Relaxed crystal structures

InTaSe2 (P-6m2), relaxed in r2SCAN:
{"group": "P-6m2", "cell": {"a": 3.437, "c": 9.354}, "sites": [["In", "1a", 0, 0, 0], ["Ta", "1d", "1/3", "2/3", 0.5], ["Se", "2g", 0, 0, 0.3227]]}

SnNbSe2 (P-6m2), relaxed in r2SCAN:
{"group": "P-6m2", "cell": {"a": 3.453, "c": 9.203}, "sites": [["Sn", "1a", 0, 0, 0], ["Nb", "1d", "1/3", "2/3", 0.5], ["Se", "2g", 0, 0, 0.32]]}

TaS2 (P63/mmc), no spin, relaxed in r2SCAN:
{"group": "P6_3/mmc", "cell": {"a": 3.338, "c": 12.686}, "sites": [["Ta", "2b", 0, 0, 0.25], ["S", "4f", "1/3", "2/3", 0.1278]]}

InTaS2 (P-6m2), relaxed in r2SCAN:
{"group": "P-6m2", "cell": {"a": 3.313, "c": 8.823}, "sites": [["In", "1a", 0, 0, 0], ["Ta", "1d", "1/3", "2/3", 0.5], ["S", "2g", 0, 0, 0.3235]]}

PbTaSe2 (P-6m2), relaxed in r2SCAN:
{"group": "P-6m2", "cell": {"a": 3.47, "c": 9.423}, "sites": [["Pb", "1a", 0, 0, 0], ["Ta", "1d", "1/3", "2/3", 0.5], ["Se", "2g", 0, 0, 0.3253]]}
